Relaxed structures from a DFT study of an O vacancy near the interface of amorphous HfO2 on amorphous In2O3

They can include metastable forms and reference structures, such as a clean host or a free molecule. Learned potentials proposed many of the starting structures, and made any amorphous part.

A periodic cell (Hf40In52O157, charge +1, net moment 1 μB), relaxed in r2SCAN:
249
Lattice="11 0 0 0 11 0 0 0 26.2338" pbc="T T T"
O 2.966 7.054 0.01
Hf 7.134 8.484 0.002
O 5.839 9.963 0.128
O 0.059 9.194 0.158
O 1.016 0.719 0.489
In 9.693 10.9 0.456
O 7.663 0.982 0.639
Hf 6.208 4.866 0.596
O 2.263 3.722 0.803
In 1.616 5.749 0.88
O 9.953 3.966 1.121
O 2.901 9.835 1.131
In 5.637 0.782 1.304
In 0.548 2.622 1.401
O 8.602 9.22 1.411
O 3.674 1.532 1.56
In 3.906 8.056 1.6
O 5.972 2.964 1.687
O 6.135 7.887 1.736
In 8.154 2.815 1.801
O 9.84 1.39 1.936
O 4.803 5.375 1.97
In 10.862 8.474 2.18
O 7.686 5.125 2.281
O 1.749 7.523 2.303
In 2.147 0.204 2.524
In 4.002 3.388 2.607
O 0.903 5.058 2.821
In 9.783 5.23 2.994
In 7.37 9.325 3.113
O 5.791 10.679 3.069
O 1.367 2.025 3.251
O 0.281 10.183 3.325
In 6.103 6.311 3.431
O 9.796 7.275 3.481
O 4.227 7.558 3.689
O 7.881 2.25 3.818
In 9.866 1.137 3.949
In 2.226 6.516 4.062
O 10.111 3.42 4.247
O 3.27 4.564 4.231
O 4.5 2.194 4.411
O 7.089 7.839 4.48
O 2.795 10.597 4.484
In 6.336 1.021 4.611
In 1.24 3.689 4.586
O 8.21 10.652 4.65
In 4.247 9.097 5.152
O 6.353 5.154 5.267
In 0.965 9.815 5.397
In 8.276 3.64 5.502
In 8.917 7.487 5.489
O 2.268 8.113 5.559
In 4.752 3.85 5.721
O 9.197 5.478 5.714
O 1.169 5.599 5.668
O 10.616 0.561 5.751
In 3.22 1.073 5.954
O 5.149 10.888 6.053
O 6.738 2.458 6.235
O 1.733 2.609 6.319
O 10.339 8.824 6.404
In 8.961 10.442 6.638
O 4.707 8.047 6.912
In 10.719 5.041 7.139
In 6.083 6.353 7.141
O 4.233 5.256 7.241
In 2.687 6.752 7.19
O 7.671 7.841 7.225
O 4.207 2.421 7.323
O 9.684 3.105 7.322
O 1.896 10.896 7.329
In 0.313 1.565 7.524
In 5.946 1.323 7.777
O 7.413 10.763 8.004
O 1.629 5.035 8.189
In 5.879 9.236 8.297
O 10.224 6.602 8.446
O 10.164 10.957 8.388
In 2.971 3.558 8.533
O 7.372 5.019 8.545
In 0.195 9 8.632
O 1.782 7.702 8.777
O 4.627 10.937 8.886
In 8.291 7.023 9.15
O 6.025 7.322 9.211
O 1.528 2.075 9.317
In 8.687 3.353 9.266
In 2.585 0.19 9.463
O 6.599 2.273 9.556
O 10.476 4.255 9.822
In 0.798 5.971 9.846
O 9.459 8.785 9.796
In 8.629 10.742 9.975
In 6.059 4.432 10.127
O 4.064 4.086 10.189
O 6.583 9.805 10.441
O 1.271 9.919 10.43
O 9.346 1.708 10.61
In 5.565 0.663 10.762
In 0.344 2.846 11.062
O 7.859 4.14 11.24
O 3.582 0.899 11.266
O 7.934 7.153 11.275
O 3.604 7.328 11.317
In 5.736 7.811 11.258
O 1.65 4.682 11.526
O 0.465 7.118 11.532
O 5.757 5.714 11.818
In 2.027 8.562 11.831
In 9.659 8.197 11.896
In 3.663 5.301 11.976
O 8.948 10.215 12.099
O 6.721 0.997 12.408
In 8.237 2.461 12.379
O 0.991 1.591 12.732
O 10.216 3.646 12.828
In 7.748 5.653 12.79
In 3.126 2.026 12.928
In 0.245 5.468 13.03
O 4.368 3.612 13.168
O 5.82 8.683 13.189
O 0.178 9.047 13.339
In 10.51 10.997 13.255
In 7.217 10.197 13.385
O 9.519 6.724 13.485
O 3.09 9.027 13.571
O 9.264 1.536 13.994
O 7.184 3.452 14.088
O 4.019 6.044 14.211
O 1.506 4.027 14.292
O 3.677 0.95 14.601
Hf 0.13 2.648 14.599
O 6.788 5.967 14.609
Hf 4.505 8.073 14.74
Hf 5.377 4.316 14.806
O 0.828 6.502 14.774
O 8.716 9.237 14.778
In 2.233 10.396 14.85
O 0.505 0.538 15.12
O 6.914 0.376 15.178
Hf 10.474 8.03 15.161
Hf 7.952 2.243 15.6
O 9.678 3.655 15.624
Hf 2.432 5.515 15.565
O 1.209 8.832 15.806
O 6.149 8.395 15.857
O 3.584 3.853 15.954
O 3.866 9.75 16.115
Hf 4.933 0.614 16.21
O 5.915 2.632 16.242
O 9.295 6.559 16.325
Hf 7.181 6.843 16.436
O 3.355 7.192 16.359
Hf 8.121 10.115 16.544
O 9.151 0.882 16.598
O 0.895 2.443 16.61
O 5.707 5.38 16.714
O 10.105 9.491 16.982
Hf 9.431 4.747 17.294
Hf 0.106 0.733 17.391
O 1.745 5.079 17.417
Hf 2.322 8.526 17.449
O 8.052 3.26 17.461
O 6.268 10.704 17.487
O 3.683 1.195 17.63
Hf 2.58 3.127 17.659
O 7.872 8.384 17.783
O 1.582 10.419 17.91
Hf 6.254 4.013 17.998
O 0.692 7.52 18.238
O 7.678 5.634 18.251
O 4.415 3.469 18.57
O 10.618 4.453 18.825
Hf 9.949 8.638 18.845
O 8.489 10.391 18.861
O 10.116 1.526 19.046
O 1.524 1.672 18.965
Hf 6.589 9.671 19.146
O 3.244 9.027 19.266
Hf 2.951 0.153 19.378
Hf 1.233 5.834 19.428
O 5.861 7.84 19.425
O 3.181 6.263 19.637
O 2.14 3.895 19.666
O 5.011 10.793 19.862
O 9.124 7.182 19.95
Hf 0.265 2.918 20.122
O 6.184 4.48 20.09
Hf 7.191 6.415 20.217
O 10.539 9.863 20.314
Hf 8.987 0.579 20.448
Hf 4.116 3.694 20.539
O 7.266 1.791 20.586
Hf 4.077 7.638 20.603
O 3.663 1.724 20.807
O 0.598 7.413 20.8
O 7.191 10.209 21.115
O 0.302 4.915 21.226
O 1.978 10.719 21.206
O 9.642 2.461 21.342
O 8.43 5.172 21.38
Hf 5.659 0.797 21.483
O 5.607 6.648 21.582
Hf 7.476 3.483 21.818
Hf 0.922 9.09 21.844
Hf 9.929 6.545 21.898
O 1.082 2.451 22.035
O 3.236 4.76 21.976
O 5.425 2.856 22.125
O 7.849 7.669 22.05
O 2.854 8.092 22.15
O 9.352 0.106 22.402
O 10.089 8.537 22.731
O 4.302 10.932 22.665
Hf 2.527 1.072 22.773
Hf 1.351 4.453 23.042
Hf 8.12 9.543 22.951
Hf 10.306 1.742 23.269
O 6.525 4.699 23.316
O 8.33 2.722 23.436
O 0.47 6.344 23.382
O 6.83 0.273 23.509
Hf 6.728 6.685 23.494
O 0.861 0.358 23.677
Hf 4.472 4.474 23.652
O 2.986 2.881 23.758
O 4.727 6.503 23.939
O 8.975 6.302 23.961
O 1.221 8.721 24.148
O 6.424 8.742 24.094
O 10.884 3.567 24.206
Hf 2.905 7.31 24.177
O 2.563 5.285 24.409
Hf 5.046 10.487 24.526
O 3.147 0.548 24.831
Hf 10.474 7.813 24.757
O 3.624 9.096 24.851
O 9.401 1.055 24.995
Hf 7.445 1.758 24.972
O 8.786 9.021 24.957
O 5.438 1.403 25.376
In 9.522 4.732 25.362
O 4.835 4.08 25.594
Hf 1.876 10.16 25.596
O 6.869 6.514 25.701
In 3.446 2.42 25.821
O 7.712 3.659 25.91
O 10.766 6.372 26.184

A periodic cell (Hf40In52O157), relaxed in r2SCAN:
249
Lattice="11 0 0 0 11 0 0 0 26.2338" pbc="T T T"
O 10.866 9.631 0.038
O 6.059 9.64 0.063
Hf 7.584 8.249 0.179
O 9.551 7.269 0.317
O 1.284 1.06 0.409
In 3.328 5.397 0.442
In 9.648 0.176 0.608
O 7.623 0.941 0.696
Hf 6.568 5.193 0.685
O 10.353 4.439 0.776
O 2.703 3.541 1.011
O 2.757 9.833 0.998
In 3.005 7.86 1.323
In 5.64 0.294 1.396
In 0.691 2.977 1.355
O 8.565 9.445 1.648
O 3.762 1.217 1.694
O 6.718 7.112 1.673
O 9.895 1.829 1.839
In 10.542 8.42 1.911
In 7.949 2.648 2.065
O 5.102 4.843 2.067
O 7.872 4.735 2.323
In 2.023 0.192 2.42
O 6.033 2.066 2.603
O 1.4 7.978 2.699
In 4.107 3.025 2.79
In 9.93 5.262 2.757
O 1.037 5.014 2.859
O 0.035 10.36 3.065
O 1.305 2.055 3.233
In 7.408 9.104 3.327
O 5.616 10.204 3.258
O 4.088 7.42 3.446
In 5.846 6.166 3.539
O 9.654 7.237 3.485
In 10.255 1.359 3.885
In 2.145 6.473 3.971
O 8.196 1.947 4.096
O 10.164 3.601 4.277
O 3.374 4.457 4.274
O 2.622 10.551 4.434
In 6.299 0.912 4.572
In 1.315 3.724 4.624
O 6.946 7.584 4.565
O 4.345 1.95 4.671
In 4.191 9.04 4.853
O 7.877 10.395 4.898
In 0.78 9.553 4.957
O 6.288 5.003 5.295
In 8.317 3.545 5.531
In 8.881 7.356 5.496
O 2.243 8.08 5.469
O 10.669 0.451 5.691
O 1.182 5.606 5.714
In 4.714 3.695 5.843
O 9.014 5.411 6.042
In 3.115 0.875 6.082
O 6.652 2.405 6.223
O 5.042 10.661 6.166
O 1.702 2.538 6.311
O 10.304 8.768 6.265
O 4.66 7.857 6.636
In 8.974 10.413 6.624
In 6.098 6.292 7.091
In 2.683 6.724 7.105
In 10.713 5.016 7.195
O 7.631 7.875 7.165
O 4.236 5.168 7.332
O 9.673 3.046 7.366
In 0.31 1.532 7.521
O 4.123 2.289 7.47
O 1.876 10.882 7.587
In 5.954 1.322 7.837
In 5.747 9.281 7.851
O 7.398 10.741 8.053
O 1.625 5.042 8.212
O 10.197 6.615 8.45
O 10.127 10.994 8.355
In 2.983 3.596 8.612
O 7.313 5.131 8.599
In 0.357 9.187 8.61
O 1.787 7.721 8.691
O 4.72 10.901 9.009
In 8.283 7.173 9.095
O 5.995 7.628 9.132
In 8.674 3.429 9.29
O 1.51 2.134 9.359
In 2.666 0.301 9.562
O 6.622 2.361 9.556
O 10.466 4.319 9.829
In 0.784 6.063 9.816
O 9.553 8.864 9.751
In 8.63 10.786 9.978
In 6.048 4.49 10.167
O 4.067 4.115 10.268
O 1.335 9.986 10.46
O 9.335 1.784 10.605
In 5.608 0.787 10.831
O 6.709 9.988 10.868
In 0.346 2.9 11.056
O 7.937 7.284 11.217
In 5.71 7.984 11.184
O 3.624 1.062 11.31
O 7.852 4.245 11.275
O 3.589 7.418 11.29
O 1.658 4.753 11.524
O 0.477 7.174 11.524
O 5.751 5.872 11.757
In 9.686 8.279 11.853
In 2.021 8.622 11.874
In 3.67 5.411 11.995
O 9.053 10.316 12.078
In 8.286 2.58 12.414
O 6.716 1.208 12.494
O 0.999 1.647 12.738
O 10.241 3.701 12.836
In 7.697 5.827 12.757
In 3.102 2.181 12.975
In 0.245 5.528 13.009
O 4.424 3.71 13.166
O 5.838 8.687 13.208
In 7.205 10.272 13.213
In 10.533 0.043 13.303
O 0.212 9.086 13.327
O 9.512 6.793 13.446
O 3.128 9.104 13.57
O 9.296 1.607 14.013
O 7.216 3.525 14.156
O 4.001 6.11 14.197
O 1.563 4.043 14.262
O 3.682 1.037 14.599
Hf 0.148 2.702 14.609
O 6.745 6.042 14.6
Hf 4.539 8.127 14.733
O 8.728 9.3 14.688
Hf 5.407 4.357 14.826
O 0.809 6.514 14.781
In 2.264 10.468 14.845
O 6.922 0.406 15.139
O 0.532 0.602 15.135
Hf 10.463 8.081 15.139
Hf 7.964 2.261 15.608
Hf 2.443 5.559 15.559
O 9.707 3.691 15.653
O 1.222 8.886 15.753
O 6.176 8.443 15.874
O 3.602 3.903 15.966
O 3.887 9.802 16.095
Hf 4.953 0.663 16.192
O 5.925 2.656 16.264
O 9.27 6.571 16.313
O 3.358 7.232 16.364
Hf 7.176 6.865 16.454
Hf 8.107 10.125 16.471
O 9.168 0.883 16.588
O 0.917 2.501 16.622
O 5.723 5.393 16.733
O 10.073 9.426 16.89
Hf 9.435 4.775 17.318
Hf 0.116 0.817 17.407
O 1.753 5.107 17.413
Hf 2.291 8.573 17.409
O 8.069 3.273 17.478
O 6.281 10.754 17.463
O 3.694 1.23 17.626
Hf 2.604 3.178 17.68
O 7.873 8.415 17.761
O 1.559 10.479 17.887
Hf 6.27 4.021 18.022
O 0.686 7.543 18.183
O 7.678 5.646 18.269
O 4.429 3.491 18.604
O 10.633 4.489 18.85
Hf 9.903 8.643 18.78
O 8.51 10.43 18.813
O 1.543 1.731 18.975
O 10.127 1.591 19.067
Hf 6.606 9.712 19.113
O 3.219 9.094 19.21
Hf 2.97 0.205 19.365
Hf 1.241 5.859 19.407
O 5.888 7.875 19.392
O 3.183 6.304 19.608
O 2.171 3.943 19.695
O 9.092 7.219 19.928
O 5.021 10.8 19.87
O 6.186 4.469 20.123
Hf 0.29 2.958 20.177
Hf 7.184 6.417 20.241
O 10.52 9.894 20.229
Hf 8.995 0.604 20.442
Hf 4.067 7.715 20.523
O 7.284 1.822 20.619
Hf 4.142 3.718 20.585
O 0.558 7.382 20.717
O 3.706 1.748 20.821
O 7.235 10.242 21.059
O 1.954 10.788 21.192
O 0.331 4.899 21.281
O 8.482 5.122 21.295
O 9.659 2.47 21.401
Hf 5.681 0.792 21.529
O 5.507 6.654 21.497
Hf 0.863 9.12 21.697
Hf 7.494 3.503 21.857
Hf 9.946 6.518 21.871
O 1.169 2.497 22.038
O 7.829 7.538 22.04
O 2.806 8.111 22.031
O 3.26 4.718 22.09
O 5.439 2.841 22.204
O 9.39 0.095 22.388
O 10.037 8.483 22.63
O 4.33 10.887 22.657
Hf 2.56 1.06 22.783
Hf 8.116 9.507 22.869
Hf 1.404 4.43 23.089
O 6.486 4.791 23.241
Hf 10.297 1.746 23.313
O 0.723 6.435 23.319
Hf 6.43 6.822 23.405
O 6.828 0.362 23.504
O 8.315 2.883 23.577
O 6.218 8.853 23.61
O 1.138 9.05 23.746
O 0.871 0.58 23.802
Hf 4.514 4.394 23.759
O 3.079 2.815 23.918
O 9.316 6.217 23.936
O 4.515 6.496 23.896
Hf 2.605 7.351 23.989
O 10.933 3.555 24.175
Hf 5.045 10.286 24.537
O 2.567 5.244 24.614
O 3.171 0.334 24.716
Hf 10.495 7.84 24.767
O 8.657 9.013 24.782
O 3.565 8.902 24.875
O 9.333 1.115 25.011
Hf 7.374 1.72 25.021
In 9.386 4.567 25.187
O 6.952 6.553 25.421
Hf 1.721 10.098 25.449
O 5.389 1.238 25.549
O 5.003 4.366 25.737
O 1.383 7.673 25.717
In 3.31 1.993 25.957
O 7.647 3.618 26.072

A periodic cell (Hf40In52O157), relaxed in r2SCAN:
249
Lattice="11 0 0 0 11 0 0 0 26.2338" pbc="T T T"
Hf 7.726 8.171 0.163
O 5.942 9.54 0.172
O 9.542 7.201 0.29
O 10.744 4.436 0.412
Hf 6.43 5.089 0.54
In 9.825 0.138 0.624
O 1.055 0.777 0.558
In 1.509 5.592 0.645
O 7.711 0.91 0.71
O 2.584 3.706 0.92
O 2.885 9.675 1.118
In 5.696 0.413 1.353
In 0.696 2.806 1.372
O 6.353 7.161 1.503
O 3.736 1.329 1.56
In 4.531 8.461 1.589
O 8.646 9.384 1.608
O 9.869 1.852 1.912
In 10.751 8.298 1.889
O 1.617 7.244 2.006
In 7.948 2.726 2.085
O 5.194 4.795 2.078
O 7.933 4.859 2.394
In 2.112 0.128 2.458
O 6.036 2.063 2.619
In 4.077 3.107 2.707
O 0.849 4.796 2.801
O 5.505 9.986 2.986
O 0.195 10.13 3.042
O 1.328 1.95 3.258
In 7.496 9.267 3.314
In 9.855 5.267 3.374
O 4.254 7.404 3.442
In 6.078 6.065 3.515
O 9.959 7.367 3.62
In 2.243 6.428 3.799
In 10.223 1.407 3.949
O 8.16 2.095 4.131
O 3.366 4.511 4.191
O 7.131 7.606 4.387
O 2.644 10.557 4.49
In 6.261 1.032 4.627
O 4.301 2.017 4.637
O 10.295 3.448 4.599
In 1.427 3.632 4.615
In 4.167 9.027 4.899
O 7.816 10.542 4.891
In 0.753 9.6 5.054
O 2.197 8.039 5.263
O 6.307 5.026 5.382
O 9.133 5.462 5.541
O 1.217 5.597 5.561
In 8.896 7.494 5.573
O 10.641 0.454 5.702
In 8.233 3.564 5.675
In 4.685 3.729 5.843
In 3.133 0.88 6.131
O 5.043 10.68 6.12
O 6.592 2.42 6.292
O 1.732 2.535 6.36
O 10.291 8.865 6.42
O 4.561 7.898 6.672
In 8.914 10.501 6.67
In 10.704 5.001 6.951
In 2.579 6.726 7.002
O 7.535 7.884 7.133
In 5.974 6.323 7.189
O 4.126 5.193 7.283
O 9.61 3.153 7.417
In 0.287 1.595 7.547
O 4.114 2.324 7.488
O 1.831 10.895 7.621
In 5.675 9.334 7.884
In 5.931 1.383 7.952
O 1.506 5.016 8.126
O 7.345 10.766 8.087
O 10.012 6.45 8.271
O 10.068 0.112 8.388
In 2.929 3.641 8.598
O 7.262 5.13 8.599
O 1.639 7.707 8.567
In 0.361 9.319 8.584
O 4.668 10.938 9.046
In 8.229 7.204 9.067
O 5.952 7.648 9.121
O 1.469 2.175 9.371
In 8.699 3.526 9.37
In 2.637 0.364 9.626
O 6.593 2.373 9.668
In 0.638 6.095 9.679
O 9.548 8.864 9.683
In 8.595 10.819 10.002
O 10.427 4.404 10.06
O 4.035 4.196 10.218
In 6.03 4.473 10.207
O 1.324 9.996 10.464
O 9.328 1.824 10.642
In 5.555 0.816 10.928
O 6.662 10.01 10.887
In 0.355 2.89 11.112
O 7.925 7.316 11.186
In 5.679 8.01 11.181
O 7.829 4.266 11.334
O 3.577 7.438 11.256
O 3.575 1.148 11.375
O 0.472 7.153 11.444
O 1.686 4.704 11.58
O 5.738 5.907 11.749
In 9.7 8.276 11.799
In 2.006 8.609 11.862
In 3.659 5.428 11.977
O 9.051 10.293 12.064
O 6.739 1.193 12.547
In 8.291 2.588 12.451
In 7.679 5.884 12.743
O 0.965 1.593 12.763
O 10.246 3.682 12.915
In 0.227 5.518 12.934
In 3.043 2.28 13.069
O 4.494 3.711 13.14
O 5.859 8.659 13.221
In 7.215 10.251 13.225
In 10.521 0.006 13.315
O 0.223 9.051 13.299
O 9.519 6.806 13.41
O 3.146 9.076 13.557
O 9.29 1.566 14.037
O 7.238 3.502 14.203
O 3.996 6.094 14.175
O 1.653 3.908 14.253
O 3.681 1.033 14.619
Hf 0.152 2.66 14.621
O 6.739 6.038 14.593
O 0.804 6.427 14.745
Hf 4.55 8.097 14.725
O 8.758 9.284 14.691
Hf 5.435 4.333 14.816
In 2.274 10.447 14.815
Hf 10.473 8.034 15.118
O 6.927 0.361 15.165
O 0.528 0.553 15.156
Hf 2.458 5.51 15.527
Hf 7.971 2.216 15.631
O 9.723 3.644 15.679
O 1.234 8.839 15.718
O 6.186 8.428 15.881
O 3.639 3.874 15.962
O 3.882 9.766 16.092
Hf 4.965 0.63 16.192
O 5.936 2.611 16.285
O 9.269 6.543 16.282
O 3.372 7.182 16.35
Hf 7.183 6.847 16.454
Hf 8.124 10.082 16.482
O 9.175 0.841 16.609
O 0.943 2.458 16.63
O 5.742 5.369 16.729
O 10.094 9.39 16.903
Hf 9.437 4.753 17.304
Hf 0.13 0.773 17.396
O 1.78 5.068 17.389
Hf 2.316 8.544 17.372
O 8.081 3.243 17.495
O 6.289 10.722 17.487
O 3.711 1.183 17.642
Hf 2.627 3.137 17.666
O 7.892 8.383 17.77
O 1.559 10.431 17.891
Hf 6.283 3.993 18.013
O 0.708 7.5 18.136
O 7.689 5.627 18.267
O 4.454 3.444 18.6
O 10.656 4.46 18.806
Hf 9.968 8.624 18.801
O 8.534 10.389 18.831
O 1.556 1.683 18.979
O 10.133 1.569 19.053
Hf 6.627 9.674 19.116
O 3.226 9.055 19.194
Hf 2.976 0.162 19.364
Hf 1.266 5.833 19.359
O 5.892 7.837 19.375
O 3.203 6.277 19.585
O 2.192 3.907 19.664
O 9.113 7.193 19.912
O 5.02 10.731 19.905
Hf 0.303 2.932 20.138
O 6.204 4.453 20.121
Hf 7.199 6.398 20.22
O 10.556 9.893 20.257
Hf 9.015 0.587 20.431
Hf 4.076 7.689 20.503
O 7.291 1.795 20.623
Hf 4.17 3.673 20.571
O 0.571 7.418 20.654
O 3.737 1.703 20.817
O 7.239 10.23 21.067
O 0.346 4.899 21.195
O 1.998 10.743 21.221
O 8.494 5.117 21.295
O 9.668 2.462 21.387
Hf 5.686 0.775 21.521
O 5.531 6.661 21.507
Hf 0.906 9.095 21.736
Hf 7.506 3.49 21.849
Hf 9.977 6.516 21.818
O 1.196 2.456 21.986
O 3.3 4.736 22.028
O 7.853 7.571 22.011
O 2.834 8.083 22.041
O 5.467 2.824 22.181
O 9.392 0.095 22.388
O 10.073 8.499 22.646
O 4.341 10.909 22.727
Hf 2.571 1.055 22.806
Hf 8.117 9.521 22.855
Hf 1.43 4.439 22.996
O 6.498 4.796 23.211
O 0.747 6.435 23.179
Hf 10.346 1.728 23.282
Hf 6.49 6.82 23.378
O 6.878 0.33 23.528
O 8.333 2.899 23.603
O 6.221 8.847 23.638
Hf 4.506 4.447 23.741
O 0.9 0.543 23.789
O 3.105 2.825 23.831
O 9.322 6.234 23.875
O 1.203 8.991 23.855
O 10.928 3.57 24.009
O 4.576 6.504 23.958
Hf 2.642 7.291 23.988
O 2.571 5.221 24.536
Hf 5.053 10.285 24.55
Hf 10.518 7.834 24.703
O 8.635 9.004 24.784
O 3.187 0.427 24.865
O 3.564 8.884 24.94
O 9.424 1.101 25.026
Hf 7.473 1.681 25.029
In 9.395 4.555 25.087
O 7.016 6.483 25.393
O 5.494 1.182 25.539
O 5.092 4.034 25.647
O 1.298 7.251 25.616
Hf 1.843 10.086 25.564
In 3.583 2.304 25.872
O 7.757 3.601 26.164
O 10.942 9.449 26.221

A periodic cell (Hf40In52O157, charge +2), relaxed in r2SCAN:
249
Lattice="11 0 0 0 11 0 0 0 26.2338" pbc="T T T"
O 2.992 7.05 0.019
Hf 7.132 8.478 0.004
O 5.822 9.945 0.14
O 0.06 9.191 0.172
In 9.673 10.877 0.447
O 1.025 0.715 0.498
O 7.65 0.957 0.639
Hf 6.211 4.859 0.586
O 2.266 3.709 0.817
In 1.637 5.742 0.86
O 9.951 3.943 1.1
O 2.903 9.839 1.138
In 5.62 0.768 1.306
In 0.544 2.606 1.384
O 8.611 9.197 1.433
O 3.66 1.536 1.589
In 3.913 8.067 1.604
O 5.975 2.948 1.699
In 8.146 2.791 1.796
O 6.14 7.891 1.753
O 9.828 1.374 1.924
O 4.819 5.368 1.982
In 10.86 8.462 2.182
O 7.694 5.12 2.271
O 1.753 7.522 2.304
In 2.129 0.202 2.523
In 4.018 3.4 2.607
O 0.918 5.05 2.8
In 9.797 5.226 2.904
In 7.371 9.33 3.124
O 5.789 10.677 3.082
O 1.263 1.988 3.283
O 0.279 10.162 3.336
In 6.116 6.32 3.422
O 9.834 7.235 3.502
O 4.233 7.567 3.696
O 7.909 2.244 3.826
In 9.914 1.155 3.938
In 2.215 6.518 4.061
O 10.09 3.495 4.245
O 3.257 4.564 4.233
O 4.501 2.206 4.412
O 7.13 7.824 4.477
O 2.791 10.605 4.483
In 6.347 1.034 4.605
In 1.223 3.705 4.583
O 8.207 10.651 4.656
In 4.245 9.113 5.149
O 6.355 5.163 5.253
In 0.971 9.816 5.403
In 8.283 3.653 5.5
In 8.946 7.461 5.493
O 2.276 8.114 5.56
O 10.613 0.556 5.748
In 4.756 3.863 5.718
O 1.147 5.606 5.674
In 3.216 1.091 5.942
O 9.136 5.482 5.902
O 5.146 10.907 6.042
O 6.732 2.478 6.228
O 1.718 2.613 6.31
O 10.348 8.817 6.395
In 8.962 10.43 6.631
O 4.733 8.065 6.899
In 6.109 6.368 7.125
In 10.73 5.022 7.197
O 4.256 5.277 7.227
In 2.703 6.752 7.185
O 7.689 7.868 7.231
O 4.201 2.433 7.314
O 9.686 3.07 7.322
O 1.907 10.903 7.311
In 0.313 1.55 7.523
In 5.94 1.327 7.761
O 7.418 10.779 7.988
O 1.659 5.042 8.191
In 5.899 9.24 8.297
O 10.172 10.931 8.378
In 2.97 3.544 8.546
O 7.375 5.026 8.544
O 10.258 6.633 8.478
In 0.18 8.957 8.639
O 1.808 7.709 8.765
O 4.629 10.94 8.872
In 8.3 7.02 9.152
O 6.028 7.323 9.204
O 1.53 2.061 9.308
In 8.681 3.348 9.257
In 2.586 0.172 9.453
O 6.596 2.277 9.537
O 10.499 4.245 9.76
O 9.446 8.789 9.805
In 0.836 5.974 9.859
In 8.634 10.745 9.973
In 6.06 4.44 10.122
O 4.067 4.088 10.185
O 6.589 9.812 10.417
O 1.277 9.9 10.414
O 9.344 1.712 10.59
In 5.564 0.666 10.75
In 0.337 2.849 11.053
O 3.582 0.902 11.246
O 7.865 4.141 11.222
O 7.932 7.146 11.272
O 3.595 7.323 11.312
In 5.734 7.804 11.253
O 1.649 4.68 11.515
O 0.461 7.119 11.531
O 5.757 5.711 11.814
In 2.021 8.563 11.846
In 9.652 8.197 11.903
In 3.663 5.3 11.985
O 8.947 10.22 12.093
O 6.726 0.998 12.388
In 8.238 2.465 12.373
O 0.988 1.594 12.721
O 10.214 3.651 12.804
In 7.746 5.647 12.793
In 3.123 2.019 12.921
In 0.242 5.471 13.034
O 4.363 3.607 13.161
O 5.819 8.69 13.171
O 0.186 9.046 13.329
In 10.497 10.988 13.278
In 7.215 10.202 13.383
O 9.514 6.723 13.483
O 3.096 9.034 13.57
O 9.265 1.545 13.986
O 7.185 3.458 14.075
O 4.016 6.046 14.204
O 1.5 4.036 14.283
O 3.68 0.95 14.593
Hf 0.131 2.651 14.595
O 6.779 5.97 14.605
Hf 4.51 8.079 14.74
Hf 5.372 4.316 14.804
O 0.827 6.509 14.772
O 8.734 9.26 14.762
In 2.238 10.399 14.856
O 0.509 0.543 15.116
O 6.914 0.382 15.17
Hf 10.474 8.034 15.168
Hf 7.953 2.248 15.595
O 9.678 3.662 15.614
Hf 2.432 5.521 15.566
O 6.168 8.407 15.836
O 1.21 8.837 15.804
O 3.579 3.856 15.949
O 3.874 9.752 16.112
Hf 4.934 0.618 16.209
O 5.916 2.638 16.233
O 9.29 6.563 16.321
Hf 7.18 6.843 16.435
O 3.358 7.199 16.354
Hf 8.119 10.116 16.54
O 9.151 0.884 16.591
O 0.892 2.448 16.605
O 5.705 5.381 16.711
O 10.099 9.482 16.978
Hf 9.432 4.748 17.291
Hf 0.106 0.741 17.393
O 1.746 5.085 17.419
O 8.053 3.263 17.454
Hf 2.32 8.527 17.452
O 6.271 10.71 17.483
O 3.68 1.198 17.625
Hf 2.579 3.13 17.659
O 7.863 8.386 17.782
O 1.58 10.421 17.907
Hf 6.254 4.015 17.997
O 7.678 5.635 18.249
O 0.692 7.523 18.242
O 4.413 3.473 18.569
O 10.617 4.454 18.825
Hf 9.944 8.639 18.846
O 8.49 10.391 18.862
O 10.113 1.527 19.048
O 1.52 1.676 18.961
Hf 6.588 9.675 19.144
O 3.241 9.027 19.268
Hf 2.948 0.156 19.376
Hf 1.23 5.835 19.432
O 5.859 7.844 19.433
O 3.181 6.26 19.648
O 2.138 3.896 19.669
O 9.124 7.179 19.95
O 5.008 10.799 19.856
Hf 0.262 2.92 20.124
O 6.183 4.481 20.09
Hf 7.189 6.415 20.214
O 10.535 9.862 20.32
Hf 8.984 0.58 20.451
Hf 4.112 3.703 20.538
O 7.264 1.793 20.592
Hf 4.075 7.641 20.607
O 3.661 1.728 20.807
O 0.596 7.413 20.809
O 7.187 10.212 21.118
O 0.299 4.915 21.229
O 1.977 10.72 21.207
O 9.64 2.46 21.347
O 8.421 5.177 21.392
Hf 5.65 0.803 21.476
O 5.606 6.644 21.586
Hf 7.471 3.484 21.824
Hf 0.916 9.095 21.847
Hf 9.925 6.547 21.899
O 1.079 2.449 22.041
O 3.23 4.759 21.988
O 5.419 2.862 22.128
O 7.848 7.672 22.051
O 2.851 8.092 22.157
O 9.35 0.105 22.407
O 10.085 8.537 22.744
O 4.304 10.935 22.669
Hf 2.526 1.071 22.773
Hf 1.347 4.452 23.046
Hf 8.117 9.542 22.951
Hf 10.306 1.738 23.27
O 6.522 4.692 23.333
O 8.33 2.722 23.443
O 0.452 6.334 23.393
O 6.83 0.268 23.523
Hf 6.721 6.682 23.488
O 0.863 0.347 23.681
Hf 4.467 4.468 23.657
O 2.982 2.879 23.767
O 4.724 6.497 23.941
O 8.962 6.308 23.976
O 6.427 8.736 24.105
O 10.884 3.56 24.215
Hf 2.907 7.309 24.177
O 1.216 8.708 24.162
O 2.55 5.287 24.425
Hf 5.044 10.484 24.528
O 3.147 0.545 24.836
Hf 10.468 7.807 24.766
O 3.618 9.095 24.854
O 9.403 1.06 25.005
Hf 7.444 1.747 24.971
O 8.787 9.035 24.977
In 9.514 4.724 25.347
O 5.433 1.396 25.39
O 4.825 4.075 25.606
Hf 1.876 10.155 25.592
O 6.858 6.513 25.712
In 3.442 2.41 25.827
O 7.707 3.65 25.917
O 10.76 6.367 26.205
